Relaxed structures from a DFT study of an adatom of Al on free-standing monolayer h-BN

They can include metastable forms and reference structures, such as a clean host or a free molecule. Learned potentials proposed many of the starting structures, and made any amorphous part.

A slab (AlB81N81, charge -2, net moment 1 μB), relaxed in r2SCAN+rVV10:
163
Lattice="22.4948 0 0 -11.2474 19.4811 0 0 0 16" pbc="T T F"
N 0 10.096 6.648
N 2.499 10.095 6.65
B -3.749 10.815 6.648
B -1.25 10.815 6.643
B 1.249 10.815 6.642
B 3.748 10.815 6.647
N -3.749 12.259 6.639
N -1.25 12.259 6.63
N 1.249 12.259 6.63
N 3.748 12.259 6.639
B -4.999 12.98 6.647
B -2.499 12.98 6.632
B 0 12.98 6.627
B 2.499 12.98 6.632
B 4.998 12.98 6.647
N -4.998 14.422 6.649
N -2.499 14.423 6.629
N 0 14.423 6.622
N 2.498 14.423 6.629
N 4.997 14.422 6.649
B -3.749 15.145 6.641
B -1.25 15.144 6.626
B 1.249 15.144 6.626
B 3.749 15.145 6.641
N -3.748 16.586 6.646
N -1.249 16.587 6.628
N 1.249 16.587 6.628
N 3.747 16.586 6.647
B -2.5 17.309 6.64
B 0 17.309 6.63
B 2.499 17.309 6.64
N -2.498 18.751 6.647
N 0 18.751 6.636
N 2.498 18.751 6.648
B -1.25 19.473 6.645
B 1.25 19.473 6.645
N 5.002 1.434 6.731
N 7.499 1.434 6.677
N 9.998 1.435 6.652
N 12.497 1.435 6.652
N 14.995 1.434 6.678
N 17.493 1.434 6.732
B 6.245 2.155 6.707
B 8.746 2.156 6.666
B 11.247 2.156 6.654
B 13.748 2.156 6.667
B 16.25 2.155 6.708
N 6.249 3.599 6.71
N 8.748 3.599 6.67
N 11.247 3.599 6.659
N 13.747 3.599 6.671
N 16.246 3.599 6.711
B 4.992 4.318 6.738
B 7.494 4.319 6.687
B 9.996 4.32 6.664
B 12.498 4.32 6.665
B 15 4.319 6.688
B 17.502 4.318 6.739
N -2.5 5.768 6.734
N 0 5.769 6.743
N 2.499 5.768 6.733
N 4.998 5.765 6.711
N 7.498 5.764 6.682
N 9.997 5.764 6.665
N 12.497 5.764 6.665
N 14.997 5.764 6.683
N 17.496 5.765 6.712
B -3.746 6.484 6.71
B -1.249 6.485 6.723
B 1.248 6.485 6.723
B 3.745 6.484 6.709
B 6.245 6.484 6.688
B 8.746 6.485 6.67
B 11.247 6.485 6.664
B 13.748 6.485 6.671
B 16.25 6.484 6.689
N -3.749 7.931 6.68
N -1.25 7.932 6.684
N 1.249 7.932 6.684
N 3.749 7.931 6.68
N 6.248 7.929 6.672
N 8.747 7.929 6.666
N 11.247 7.929 6.663
N 13.747 7.929 6.666
N 16.247 7.929 6.673
B -2.498 8.65 6.672
B 2.498 8.65 6.671
B 4.997 8.65 6.669
B 17.498 8.65 6.669
B 0 8.65 6.672
B 7.497 8.65 6.666
B 9.997 8.651 6.665
B 12.497 8.651 6.665
B 14.998 8.65 6.666
N -4.999 10.094 6.655
N -2.499 10.095 6.65
N 4.998 10.094 6.654
N 7.498 10.094 6.661
N 9.997 10.094 6.666
N 12.497 10.094 6.667
N 14.997 10.094 6.661
B 6.248 10.816 6.656
B 8.747 10.817 6.666
B 11.247 10.817 6.672
B 13.747 10.817 6.667
B 16.247 10.816 6.657
N -6.248 12.258 6.655
N 6.248 12.258 6.654
N 8.747 12.259 6.673
N 11.247 12.259 6.684
N 13.747 12.259 6.673
B 7.498 12.982 6.669
B 9.997 12.984 6.69
B 12.497 12.984 6.69
B 14.997 12.982 6.669
N -7.497 14.422 6.68
N 7.496 14.422 6.68
N 9.997 14.423 6.713
N 12.497 14.423 6.713
B -8.748 15.149 6.71
B -6.249 15.146 6.671
B 6.248 15.146 6.671
B 8.748 15.149 6.71
B 11.247 15.152 6.741
N -8.745 16.585 6.733
N -6.246 16.586 6.683
N 6.245 16.586 6.683
N 8.745 16.585 6.734
B -7.499 17.311 6.722
B -5 17.309 6.67
B 4.999 17.309 6.671
B 7.499 17.311 6.722
N -7.494 18.749 6.741
N 7.494 18.749 6.742
N -4.996 18.75 6.682
N 4.996 18.75 6.682
B -6.251 19.473 6.721
B -3.751 19.473 6.669
B 3.75 19.473 6.669
B 6.25 19.473 6.721
N 2.509 1.431 6.849
N 19.985 1.431 6.849
B 3.743 2.151 6.788
B 18.751 2.151 6.789
N 3.75 3.6 6.784
N 18.745 3.6 6.785
B -2.492 4.319 6.79
B 0 4.321 6.82
B 2.492 4.319 6.789
N 11.247 16.586 6.788
B -9.996 17.317 6.791
B 9.996 17.317 6.792
B -8.749 19.473 6.819
B 8.748 19.473 6.819
N -1.251 3.611 6.85
N 1.251 3.611 6.85
N -9.989 18.745 6.852
N 9.989 18.745 6.853
N 0 1.436 6.998
B 1.259 2.162 7.01
B 21.235 2.162 7.01
B 11.247 19.462 7.019
Al 0.001 1.43 9.378

A slab (AlB81N81, charge +1), relaxed in HSE06:
163
Lattice="22.4557 0 0 -11.2278 19.4472 0 0 0 16" pbc="T T F"
B -0.006 0.029 6.924
B 4.996 0.009 6.924
B 7.485 0.006 6.894
B 9.976 0.005 6.88
B 12.468 0.005 6.877
B 14.959 0.006 6.884
B 17.449 0.009 6.909
N -0.006 1.446 6.9
N 2.49 1.443 6.939
N 4.986 1.445 6.915
N 7.481 1.445 6.89
N 9.975 1.445 6.879
N 12.469 1.445 6.879
N 14.963 1.445 6.887
N 17.458 1.445 6.908
N 19.954 1.443 6.933
B 1.249 2.175 6.906
B 3.747 2.171 6.913
B 6.239 2.168 6.895
B 8.73 2.166 6.881
B 11.222 2.166 6.877
B 13.714 2.166 6.882
B 16.205 2.168 6.893
B 18.697 2.171 6.909
B 21.195 2.175 6.903
N -1.254 3.604 6.885
N 1.243 3.604 6.886
N 3.738 3.605 6.889
N 6.233 3.605 6.882
N 8.728 3.605 6.876
N 11.222 3.605 6.877
N 13.716 3.605 6.881
N 16.211 3.605 6.887
N 18.706 3.604 6.892
B -0.006 4.33 6.876
B 2.494 4.33 6.88
B 4.99 4.328 6.878
B 7.483 4.327 6.873
B 9.976 4.326 6.874
B 12.468 4.326 6.878
B 14.961 4.327 6.882
B 17.454 4.328 6.885
B 19.95 4.33 6.883
N -2.502 5.765 6.874
N -0.006 5.764 6.868
N 2.49 5.765 6.868
N 4.985 5.765 6.866
N 7.48 5.765 6.866
N 9.975 5.765 6.871
N 12.469 5.765 6.878
N 14.964 5.765 6.88
N 17.459 5.765 6.879
B -1.255 6.488 6.868
B 1.243 6.488 6.864
B 3.739 6.488 6.863
B 6.234 6.486 6.862
B 8.728 6.485 6.867
B 11.222 6.484 6.875
B 13.716 6.485 6.879
B 16.21 6.486 6.879
B 18.705 6.488 6.875
N -3.749 7.926 6.873
N -1.254 7.925 6.866
N 1.242 7.925 6.86
N 3.737 7.926 6.857
N 6.233 7.926 6.859
N 8.727 7.926 6.867
N 11.222 7.925 6.878
N 13.717 7.926 6.881
N 16.211 7.926 6.879
B -2.502 8.647 6.869
B -0.006 8.647 6.862
B 2.49 8.647 6.858
B 4.985 8.646 6.857
B 7.48 8.644 6.863
B 9.975 8.643 6.875
B 12.469 8.643 6.883
B 14.964 8.644 6.882
B 17.459 8.646 6.876
N -4.997 10.087 6.879
N -2.502 10.087 6.87
N -0.006 10.087 6.862
N 2.49 10.087 6.857
N 4.985 10.087 6.858
N 7.48 10.086 6.867
N 9.975 10.086 6.884
N 12.469 10.086 6.893
N 14.964 10.086 6.888
B -3.749 10.807 6.876
B -1.254 10.807 6.866
B 1.242 10.807 6.86
B 3.737 10.807 6.858
B 6.232 10.804 6.864
B 8.727 10.801 6.88
B 11.222 10.799 6.898
B 13.717 10.801 6.897
B 16.212 10.804 6.887
N -6.245 12.248 6.894
N -3.75 12.248 6.879
N -1.254 12.248 6.868
N 1.242 12.248 6.862
N 3.738 12.248 6.86
N 6.233 12.248 6.869
N 8.728 12.247 6.891
N 11.222 12.246 6.918
N 13.716 12.247 6.91
B -4.995 12.966 6.888
B -2.501 12.968 6.875
B -0.006 12.968 6.866
B 2.489 12.968 6.861
B 4.983 12.966 6.864
B 7.478 12.961 6.882
B 9.973 12.955 6.915
B 12.47 12.956 6.926
B 14.966 12.961 6.906
N -7.493 14.408 6.913
N -4.998 14.41 6.893
N -2.502 14.41 6.878
N -0.006 14.409 6.869
N 2.49 14.41 6.864
N 4.986 14.41 6.868
N 7.481 14.408 6.887
N 9.975 14.408 6.941
B -6.24 15.127 6.904
B -3.746 15.129 6.887
B -1.253 15.129 6.874
B 1.241 15.129 6.867
B 3.734 15.129 6.867
B 6.228 15.126 6.877
B 8.721 15.117 6.907
B 13.723 15.117 6.926
N -8.737 16.569 6.918
N -6.244 16.571 6.912
N -3.749 16.571 6.892
N -1.254 16.57 6.877
N 1.242 16.57 6.871
N 3.737 16.571 6.873
N 6.232 16.571 6.886
N 8.725 16.568 6.902
B -9.964 17.277 6.933
B -7.478 17.291 6.925
B -4.989 17.292 6.905
B -2.498 17.291 6.885
B -0.006 17.291 6.874
B 2.486 17.291 6.873
B 4.978 17.291 6.883
B 7.466 17.291 6.903
B 9.952 17.277 6.926
N -4.995 18.732 6.908
N -2.501 18.731 6.885
N -0.006 18.731 6.876
N 2.489 18.731 6.877
N 4.984 18.732 6.891
N 7.479 18.732 6.933
B 2.512 0.017 6.975
B 19.932 0.016 6.963
N 12.468 14.408 6.952
B 11.222 15.103 6.977
N 11.222 16.577 7.03
N -9.993 18.727 7.029
N -7.491 18.732 6.951
N 9.98 18.727 7.02
Al 11.219 18.017 9.143

A slab (AlB81N81, net moment 1 μB), relaxed in HSE06:
163
Lattice="22.4557 0 0 -11.2278 19.4472 0 0 0 16" pbc="T T F"
N 2.495 10.081 0.05
B 1.247 10.802 0.05
N 1.247 12.242 0.048
B 0 12.962 0.049
B 2.495 12.962 0.049
N 0 14.403 0.049
N 2.495 14.403 0.049
B 1.247 15.123 0.049
N 1.247 16.564 0.049
N -0.002 1.436 0.074
N 2.496 1.436 0.078
N 4.99 1.438 0.075
N 7.485 1.438 0.066
N 9.98 1.438 0.06
N 12.475 1.438 0.058
N 14.97 1.438 0.06
N 17.466 1.438 0.065
N 19.96 1.438 0.073
B 1.247 2.148 0.127
B 3.743 2.156 0.091
B 6.238 2.158 0.075
B 8.733 2.158 0.065
B 11.228 2.158 0.061
B 13.723 2.158 0.061
B 16.218 2.158 0.064
B 18.713 2.158 0.073
B 21.208 2.156 0.088
N -1.247 3.599 0.111
N 3.742 3.599 0.113
N 6.237 3.599 0.08
N 8.732 3.599 0.068
N 11.228 3.599 0.064
N 13.723 3.599 0.064
N 16.218 3.599 0.068
N 18.713 3.599 0.079
B -0.006 4.325 0.116
B 2.5 4.326 0.117
B 4.992 4.321 0.09
B 7.486 4.32 0.073
B 9.98 4.319 0.068
B 12.475 4.319 0.066
B 14.97 4.319 0.067
B 17.465 4.319 0.073
B 19.958 4.32 0.089
N -2.495 5.76 0.078
N -0.001 5.761 0.072
N 2.495 5.761 0.066
N 4.99 5.76 0.076
N 7.485 5.76 0.073
N 9.98 5.76 0.07
N 12.475 5.76 0.069
N 14.97 5.76 0.07
N 17.465 5.76 0.073
B -3.744 6.481 0.072
B -1.249 6.482 0.068
B 1.248 6.482 0.068
B 3.744 6.482 0.065
B 6.238 6.481 0.071
B 8.733 6.48 0.071
B 11.228 6.48 0.071
B 13.723 6.48 0.07
B 16.217 6.48 0.071
N -3.743 7.921 0.065
N -1.248 7.921 0.057
N 1.247 7.921 0.054
N 3.743 7.921 0.054
N 6.238 7.921 0.064
N 8.733 7.92 0.069
N 11.228 7.92 0.072
N 13.723 7.92 0.072
N 16.218 7.92 0.07
B -4.991 8.641 0.066
B -2.496 8.641 0.06
B 0 8.641 0.054
B 2.495 8.641 0.053
B 4.99 8.641 0.058
B 7.485 8.641 0.066
B 9.98 8.641 0.07
B 12.475 8.641 0.072
B 14.97 8.641 0.071
N -4.99 10.081 0.064
N -2.495 10.081 0.056
N 0 10.081 0.05
N 4.99 10.081 0.055
N 7.485 10.081 0.063
N 9.98 10.081 0.069
N 12.475 10.081 0.071
N 14.97 10.081 0.069
B -6.238 10.802 0.066
B -3.743 10.802 0.059
B -1.248 10.802 0.052
B 3.742 10.802 0.052
B 6.238 10.802 0.059
B 8.733 10.802 0.066
B 11.228 10.801 0.07
B 13.723 10.801 0.07
N -6.238 12.242 0.063
N -3.743 12.242 0.057
N -1.248 12.242 0.051
N 3.742 12.242 0.051
N 6.237 12.242 0.057
N 8.732 12.242 0.063
N 11.228 12.242 0.067
N 13.723 12.242 0.067
B -7.486 12.962 0.064
B -4.99 12.962 0.059
B -2.495 12.962 0.053
B 4.99 12.962 0.053
B 7.485 12.962 0.059
B 9.98 12.962 0.064
B 12.475 12.962 0.066
N -7.485 14.402 0.061
N -4.99 14.403 0.057
N -2.495 14.403 0.052
N 4.99 14.403 0.052
N 7.485 14.403 0.057
N 9.98 14.402 0.061
N 12.475 14.402 0.062
B -8.733 15.123 0.06
B -6.238 15.123 0.058
B -3.743 15.123 0.054
B -1.248 15.123 0.05
B 3.742 15.123 0.05
B 6.237 15.123 0.054
B 8.732 15.123 0.058
B 11.228 15.123 0.06
N -8.733 16.563 0.057
N -6.238 16.563 0.056
N -3.743 16.564 0.054
N -1.248 16.564 0.051
N 3.742 16.564 0.051
N 6.237 16.564 0.054
N 8.732 16.563 0.056
N 11.227 16.563 0.057
B -9.981 17.283 0.058
B -7.485 17.283 0.057
B -4.991 17.283 0.056
B -2.495 17.284 0.053
B 0 17.284 0.051
B 2.495 17.284 0.051
B 4.99 17.284 0.053
B 7.485 17.283 0.056
B 9.98 17.283 0.056
N -9.981 18.723 0.06
N -7.485 18.723 0.059
N -4.991 18.724 0.059
N -2.496 18.725 0.056
N 0 18.725 0.053
N 2.495 18.725 0.053
N 4.99 18.725 0.055
N 7.485 18.724 0.058
N 9.98 18.723 0.057
B -8.733 19.442 0.065
B -6.238 19.444 0.064
B -3.743 19.444 0.06
B -1.248 19.445 0.056
B 1.247 19.445 0.054
B 3.742 19.445 0.056
B 6.238 19.444 0.06
B 8.733 19.444 0.062
B 11.227 19.442 0.063
N 1.247 3.599 0.174
Al 1.302 3.479 3.038

A slab (AlB81N81, net moment 1 μB), relaxed in HSE06:
163
Lattice="22.4557 0 0 -11.2278 19.4472 0 0 0 16" pbc="T T F"
B 4.991 0.007 6.524
B 7.485 0.007 6.508
B 9.98 0.007 6.502
B 12.475 0.007 6.502
B 14.97 0.007 6.508
B 17.465 0.007 6.522
B 19.958 0.008 6.548
N 0 1.447 6.548
N 2.495 1.447 6.541
N 4.99 1.448 6.523
N 7.485 1.448 6.509
N 9.98 1.447 6.503
N 12.475 1.447 6.502
N 14.97 1.448 6.507
N 17.465 1.448 6.518
N 19.96 1.448 6.535
B -1.248 2.168 6.538
B 1.248 2.168 6.542
B 3.743 2.168 6.53
B 6.238 2.168 6.516
B 8.733 2.168 6.508
B 11.228 2.168 6.504
B 13.723 2.168 6.506
B 16.217 2.168 6.513
B 18.712 2.168 6.525
N -1.248 3.608 6.531
N 1.248 3.608 6.534
N 3.743 3.608 6.527
N 6.238 3.608 6.518
N 8.733 3.608 6.512
N 11.228 3.608 6.509
N 13.723 3.608 6.509
N 16.218 3.608 6.514
N 18.713 3.608 6.522
B -2.496 4.329 6.526
B 0 4.328 6.531
B 2.495 4.328 6.53
B 4.99 4.329 6.524
B 7.485 4.328 6.518
B 9.98 4.328 6.514
B 12.475 4.328 6.512
B 14.97 4.329 6.514
B 17.465 4.329 6.519
N -2.495 5.769 6.525
N 0 5.769 6.529
N 2.495 5.769 6.529
N 4.99 5.769 6.527
N 7.485 5.769 6.524
N 9.98 5.769 6.522
N 12.475 5.769 6.52
N 14.97 5.769 6.52
N 17.465 5.769 6.521
B -3.743 6.489 6.524
B -1.248 6.489 6.528
B 1.248 6.489 6.53
B 3.743 6.489 6.53
B 6.238 6.489 6.529
B 8.733 6.489 6.528
B 11.228 6.489 6.527
B 13.723 6.489 6.524
B 16.218 6.489 6.523
N -3.743 7.93 6.527
N -1.248 7.93 6.528
N 1.248 7.93 6.53
N 3.743 7.93 6.533
N 6.238 7.93 6.535
N 8.733 7.93 6.538
N 11.228 7.93 6.538
N 13.723 7.93 6.533
N 16.218 7.93 6.529
B 0 8.65 6.529
B 7.485 8.65 6.541
B 9.98 8.65 6.544
B 12.475 8.65 6.541
B 14.97 8.65 6.535
B -4.99 8.65 6.529
B -2.495 8.65 6.528
B 2.495 8.65 6.532
B 4.99 8.65 6.536
N -4.99 10.091 6.532
N -2.495 10.091 6.528
N 0 10.09 6.528
N 2.495 10.09 6.532
N 4.99 10.091 6.539
N 7.485 10.091 6.548
N 14.97 10.091 6.541
B -6.238 10.811 6.538
B -3.743 10.811 6.529
B -1.248 10.811 6.527
B 1.247 10.811 6.529
B 3.742 10.811 6.535
B 6.237 10.811 6.545
N -6.238 12.251 6.538
N -3.743 12.251 6.527
N -1.248 12.251 6.523
N 1.247 12.251 6.525
N 3.743 12.251 6.533
N 6.238 12.251 6.547
B -7.485 12.972 6.547
B -4.99 12.972 6.53
B -2.495 12.972 6.522
B 0 12.972 6.521
B 2.495 12.972 6.526
B 4.99 12.972 6.537
N -7.485 14.412 6.543
N -4.99 14.412 6.524
N -2.495 14.412 6.516
N 0 14.412 6.515
N 2.495 14.412 6.52
N 4.99 14.412 6.531
B -6.237 15.133 6.529
B -3.742 15.132 6.517
B -1.248 15.132 6.513
B 1.247 15.132 6.514
B 3.742 15.133 6.522
B 6.237 15.133 6.536
N -8.73 16.572 6.543
N -6.237 16.573 6.521
N -3.742 16.573 6.511
N -1.248 16.573 6.507
N 1.247 16.573 6.508
N 3.742 16.573 6.515
N 6.237 16.573 6.526
N 8.73 16.572 6.549
B -7.483 17.293 6.532
B -4.989 17.293 6.515
B -2.495 17.293 6.507
B 0 17.293 6.505
B 2.495 17.293 6.509
B 4.989 17.293 6.518
B 7.483 17.293 6.536
N -7.485 18.734 6.536
N -4.99 18.734 6.513
N -2.495 18.734 6.504
N 0 18.734 6.502
N 2.495 18.734 6.504
N 4.99 18.734 6.513
N 7.484 18.734 6.534
B 0 0.008 6.57
B 2.498 0.008 6.553
N 9.98 10.091 6.555
N 12.475 10.091 6.552
B 8.733 10.81 6.556
B 11.228 10.81 6.561
B 13.723 10.81 6.55
N 8.733 12.251 6.564
N 11.228 12.251 6.574
N 13.723 12.251 6.556
B 7.485 12.972 6.556
B 9.98 12.97 6.577
B 12.476 12.97 6.571
N 7.485 14.412 6.552
N 9.98 14.412 6.591
N 12.475 14.412 6.584
B -8.73 15.133 6.559
B 8.73 15.133 6.567
B 11.228 15.125 6.607
B -9.97 17.295 6.607
B 9.97 17.296 6.61
N -9.98 18.734 6.582
N 9.979 18.735 6.575
N 11.228 16.574 6.664
Al 11.233 16.887 9.498

A slab (AlB81N81, net moment 1 μB), relaxed in HSE06:
163
Lattice="22.4557 0 0 -11.2278 19.4472 0 0 0 16" pbc="T T F"
B 2.497 0.002 6.542
B 4.991 0.001 6.537
N 0.001 1.443 6.526
N 2.496 1.441 6.524
N 4.991 1.441 6.53
N 7.486 1.441 6.547
B -1.246 2.163 6.547
B 1.249 2.163 6.519
B 3.743 2.161 6.523
B 6.238 2.161 6.537
N -1.247 3.602 6.533
N 1.248 3.602 6.511
N 3.743 3.602 6.517
N 6.238 3.601 6.534
B -2.495 4.322 6.546
B 0.001 4.322 6.522
B 2.496 4.322 6.514
B 4.991 4.322 6.525
B 7.485 4.322 6.545
N -2.495 5.762 6.543
N 0 5.762 6.523
N 2.495 5.763 6.517
N 4.99 5.762 6.527
N 7.485 5.762 6.545
B -1.247 6.482 6.535
B 1.248 6.483 6.523
B 3.743 6.483 6.524
B 6.238 6.482 6.537
N -1.247 7.923 6.54
N 1.248 7.923 6.53
N 3.743 7.923 6.53
N 6.238 7.923 6.539
B -2.495 8.643 6.549
B 0 8.643 6.538
B 2.495 8.643 6.534
B 4.99 8.643 6.537
B 7.485 8.643 6.546
N 0 10.084 6.546
N 2.495 10.084 6.542
N 4.99 10.084 6.542
N 7.485 10.083 6.546
B 1.248 10.804 6.548
B 3.743 10.804 6.545
B 6.238 10.804 6.545
B 8.733 10.804 6.55
N 6.237 12.244 6.546
N 8.733 12.244 6.547
B 7.485 12.964 6.546
N 7.485 14.404 6.543
B 8.732 15.123 6.546
N -6.238 16.566 6.546
N 8.731 16.564 6.547
B -7.484 17.287 6.545
B -4.99 17.287 6.548
N -7.485 18.727 6.538
N -4.99 18.727 6.544
B 0.007 0.008 6.592
B 7.486 0 6.55
B 9.98 0 6.567
B 12.475 0 6.578
B 14.97 0 6.579
B 17.464 0 6.58
B 19.954 0.004 6.597
N 9.981 1.441 6.567
N 12.476 1.44 6.579
N 14.971 1.441 6.582
N 17.466 1.44 6.579
N 19.961 1.44 6.575
B 8.733 2.161 6.557
B 11.228 2.161 6.574
B 13.723 2.161 6.581
B 16.217 2.161 6.579
B 18.712 2.162 6.571
N 8.733 3.601 6.556
N 11.228 3.601 6.573
N 13.723 3.601 6.58
N 16.218 3.601 6.575
N 18.713 3.601 6.559
B 9.98 4.322 6.565
B 12.475 4.322 6.577
B 14.97 4.322 6.577
B 17.465 4.322 6.566
N 9.98 5.762 6.563
N 12.475 5.762 6.574
N 14.971 5.762 6.574
N 17.466 5.762 6.562
B -3.742 6.482 6.553
B 8.733 6.482 6.554
B 11.228 6.482 6.568
B 13.723 6.482 6.573
B 16.218 6.482 6.568
N -3.743 7.923 6.554
N 8.733 7.923 6.553
N 11.228 7.923 6.565
N 13.723 7.923 6.57
N 16.218 7.923 6.565
B -4.99 8.643 6.56
B 9.98 8.643 6.558
B 12.475 8.643 6.566
B 14.971 8.643 6.567
N -4.99 10.084 6.559
N -2.495 10.084 6.553
N 9.98 10.083 6.555
N 12.475 10.083 6.562
N 14.971 10.083 6.563
B -6.238 10.804 6.56
B -3.743 10.804 6.557
B -1.247 10.804 6.553
B 11.228 10.803 6.557
B 13.723 10.803 6.561
N -6.238 12.244 6.557
N -3.743 12.245 6.558
N -1.248 12.245 6.558
N 1.248 12.244 6.556
N 3.743 12.244 6.551
N 11.228 12.244 6.554
N 13.723 12.244 6.556
B -7.485 12.964 6.555
B -4.99 12.965 6.557
B -2.495 12.965 6.56
B 0 12.965 6.56
B 2.495 12.965 6.557
B 4.99 12.964 6.551
B 9.98 12.964 6.551
B 12.475 12.964 6.555
N -7.485 14.405 6.552
N -4.99 14.405 6.555
N -2.495 14.405 6.561
N 0 14.405 6.566
N 2.495 14.405 6.564
N 4.99 14.405 6.555
N 9.98 14.405 6.551
N 12.475 14.405 6.554
B -8.733 15.125 6.552
B -6.238 15.126 6.551
B -3.742 15.126 6.557
B -1.247 15.126 6.565
B 1.248 15.125 6.568
B 3.743 15.125 6.563
B 6.238 15.125 6.553
B 11.228 15.123 6.561
N -8.733 16.566 6.551
N -3.743 16.566 6.555
N -1.247 16.566 6.567
N 1.248 16.566 6.573
N 3.743 16.566 6.57
N 6.238 16.566 6.56
N 11.228 16.565 6.577
B -9.979 17.286 6.564
B -2.495 17.286 6.561
B 0 17.286 6.572
B 2.495 17.286 6.575
B 4.99 17.286 6.57
B 7.484 17.284 6.567
B 9.977 17.277 6.603
N -9.979 18.727 6.565
N -2.495 18.727 6.56
N 0 18.727 6.574
N 2.495 18.727 6.579
N 4.99 18.727 6.576
N 7.486 18.727 6.585
N 9.981 18.727 6.651
Al 10.27 18.571 9.489

A slab (AlB81N81, charge -1, net moment 2 μB), relaxed in HSE06:
163
Lattice="22.4557 0 0 -11.2278 19.4472 0 0 0 16" pbc="T T F"
N 4.992 1.439 6.638
N 7.487 1.439 6.605
N 9.982 1.439 6.59
N 12.477 1.439 6.597
N 14.972 1.439 6.627
B 6.236 2.158 6.619
B 8.733 2.158 6.598
B 11.231 2.158 6.593
B 13.729 2.158 6.61
N 3.744 3.601 6.636
N 6.239 3.6 6.613
N 8.734 3.6 6.597
N 11.23 3.6 6.593
N 13.725 3.6 6.604
N 16.22 3.601 6.627
N 18.715 3.603 6.646
B -2.492 4.318 6.64
B 0 4.318 6.643
B 2.493 4.318 6.633
B 4.988 4.318 6.618
B 7.485 4.319 6.602
B 9.982 4.32 6.594
B 12.479 4.319 6.596
B 14.976 4.318 6.608
B 17.471 4.318 6.626
N -2.493 5.764 6.606
N 0.002 5.764 6.608
N 2.496 5.763 6.606
N 4.991 5.761 6.602
N 7.487 5.761 6.596
N 9.982 5.761 6.592
N 12.477 5.761 6.591
N 14.973 5.761 6.594
N 17.468 5.763 6.6
B -3.739 6.48 6.593
B -1.246 6.48 6.596
B 1.248 6.48 6.598
B 3.742 6.48 6.597
B 6.238 6.481 6.596
B 8.734 6.482 6.595
B 11.23 6.482 6.592
B 13.726 6.481 6.59
B 16.222 6.48 6.591
N -3.741 7.923 6.574
N -1.246 7.924 6.574
N 1.249 7.923 6.577
N 3.744 7.923 6.583
N 6.239 7.922 6.59
N 8.734 7.922 6.595
N 11.23 7.922 6.594
N 13.725 7.922 6.586
N 16.22 7.923 6.578
B -4.987 8.642 6.572
B -2.493 8.642 6.568
B 0.001 8.642 6.569
B 2.496 8.642 6.575
B 4.991 8.643 6.585
B 7.486 8.644 6.595
B 9.982 8.645 6.6
B 12.478 8.644 6.594
B 14.973 8.643 6.582
N -4.988 10.083 6.566
N -2.493 10.083 6.557
N 0.002 10.083 6.557
N 2.496 10.083 6.566
N 4.991 10.083 6.582
N 7.487 10.083 6.6
N 9.982 10.083 6.61
N 12.478 10.083 6.6
N 14.973 10.083 6.582
B -6.236 10.804 6.576
B -3.741 10.803 6.56
B -1.246 10.803 6.555
B 1.249 10.803 6.56
B 3.744 10.804 6.575
B 6.239 10.805 6.596
B 8.735 10.807 6.615
B 11.23 10.807 6.616
B 13.725 10.805 6.597
N -6.235 12.243 6.58
N -3.74 12.243 6.56
N -1.246 12.244 6.552
N 1.249 12.243 6.558
N 3.743 12.243 6.577
N 6.238 12.243 6.605
N 8.734 12.244 6.633
N 11.23 12.244 6.635
N 13.726 12.243 6.608
B -7.484 12.966 6.602
B -4.989 12.964 6.574
B -2.493 12.964 6.557
B 0.002 12.964 6.556
B 2.497 12.964 6.57
B 4.992 12.966 6.597
B 7.487 12.968 6.631
B 12.477 12.968 6.634
N -7.481 14.403 6.615
N -4.987 14.403 6.581
N -2.493 14.404 6.561
N 0.001 14.404 6.558
N 2.495 14.403 6.575
N 4.99 14.403 6.608
N 7.484 14.403 6.65
B -8.732 15.127 6.649
B -6.237 15.125 6.605
B -3.741 15.124 6.575
B -1.246 15.124 6.563
B 1.25 15.124 6.57
B 3.745 15.125 6.597
B 6.241 15.127 6.642
N -6.234 16.564 6.616
N -3.74 16.564 6.583
N -1.246 16.564 6.569
N 1.248 16.564 6.576
N 3.742 16.564 6.607
B -4.99 17.285 6.605
B -2.494 17.285 6.58
B 0.002 17.285 6.576
B 2.499 17.285 6.596
B 4.995 17.285 6.641
N -4.987 18.725 6.612
N -2.493 18.725 6.587
N 0.001 18.725 6.582
N 2.496 18.725 6.602
N 4.989 18.724 6.647
B -6.24 19.444 6.638
B -3.743 19.445 6.602
B -1.246 19.445 6.587
B 1.251 19.445 6.594
B 3.749 19.444 6.627
N 0.003 1.448 6.743
N 2.497 1.44 6.693
N 17.467 1.44 6.686
N 19.961 1.448 6.741
B -1.246 2.158 6.721
B 1.242 2.157 6.697
B 3.738 2.156 6.66
B 16.226 2.156 6.65
B 18.722 2.157 6.692
N -1.246 3.604 6.658
N 1.249 3.603 6.651
B 9.982 12.971 6.657
N 9.982 14.404 6.691
N 12.48 14.403 6.654
B 8.734 15.132 6.695
B 11.23 15.132 6.698
N -8.728 16.563 6.665
N 6.236 16.563 6.658
N 8.728 16.56 6.742
N 11.236 16.56 6.746
B -9.98 17.286 6.727
B -7.486 17.285 6.65
B 7.489 17.287 6.721
N -9.971 18.723 6.747
N -7.481 18.724 6.656
N 7.479 18.723 6.741
B -8.737 19.442 6.7
B 6.246 19.442 6.692
B 0.007 0.002 6.879
B 19.957 0.002 6.878
B 9.982 17.279 6.878
N 9.982 18.726 6.881
Al 9.976 18.73 9.448
